Relaxed crystal structures

AgInTe (Pnma), relaxed in r2SCAN:
{"group": "Pnma", "cell": {"a": 9.224, "b": 4.694, "c": 7.716}, "sites": [["In", "4c", -0.0095, 0.25, 0.1644], ["Ag", "4c", 0.1537, 0.25, 0.595], ["Te", "4c", 0.8302, 0.25, 0.6158]]}

TlAgTe (F-43m), relaxed in r2SCAN:
{"group": "F-43m", "cell": {"a": 7.051}, "sites": [["Tl", "4b", 0.5, 0.5, 0.5], ["Ag", "4c", 0.25, 0.25, 0.25], ["Te", "4a", 0, 0, 0]]}

TlCuTe (P213), relaxed in r2SCAN:
{"group": "P2_13", "cell": {"a": 6.938}, "sites": [["Tl", "4a", 0.6554, 0.6554, 0.6554], ["Cu", "4a", -0.1093, -0.1093, -0.1093], ["Te", "4a", 0.3133, 0.3133, 0.3133]]}

TlAgTe (P213), relaxed in r2SCAN:
{"group": "P2_13", "cell": {"a": 7.215}, "sites": [["Tl", "4a", 0.676, 0.676, 0.676], ["Ag", "4a", -0.0854, -0.0854, -0.0854], ["Te", "4a", 0.2802, 0.2802, 0.2802]]}

TlAuTe (P213), relaxed in r2SCAN:
{"group": "P2_13", "cell": {"a": 7.177}, "sites": [["Tl", "4a", 0.6691, 0.6691, 0.6691], ["Au", "4a", -0.0934, -0.0934, -0.0934], ["Te", "4a", 0.2884, 0.2884, 0.2884]]}

TlAgTe (P4/nmm), relaxed in r2SCAN:
{"group": "P4/nmm", "origin": 2, "cell": {"a": 4.686, "c": 8.127}, "sites": [["Ag", "2a", 0.75, 0.25, 0], ["Te", "2c", 0.25, 0.25, 0.2143], ["Tl", "2c", 0.25, 0.25, 0.6646]]}

TlAgTe (Pnma), relaxed in PBEsol:
{"group": "Pnma", "cell": {"a": 8.572, "b": 4.827, "c": 7.777}, "sites": [["Tl", "4c", -0.0193, 0.25, 0.1753], ["Ag", "4c", 0.167, 0.25, 0.59], ["Te", "4c", 0.8185, 0.25, 0.5963]]}

BiIrTe (Pmn21), relaxed in PBEsol:
{"group": "Pmn2_1", "cell": {"a": 4.112, "b": 5.406, "c": 6.512}, "sites": [["Ir", "2a", 0, 0.7352, 0], ["Bi", "2a", 0, 0.9785, 0.3625], ["Te", "2a", 0, 0.5344, 0.6325]]}
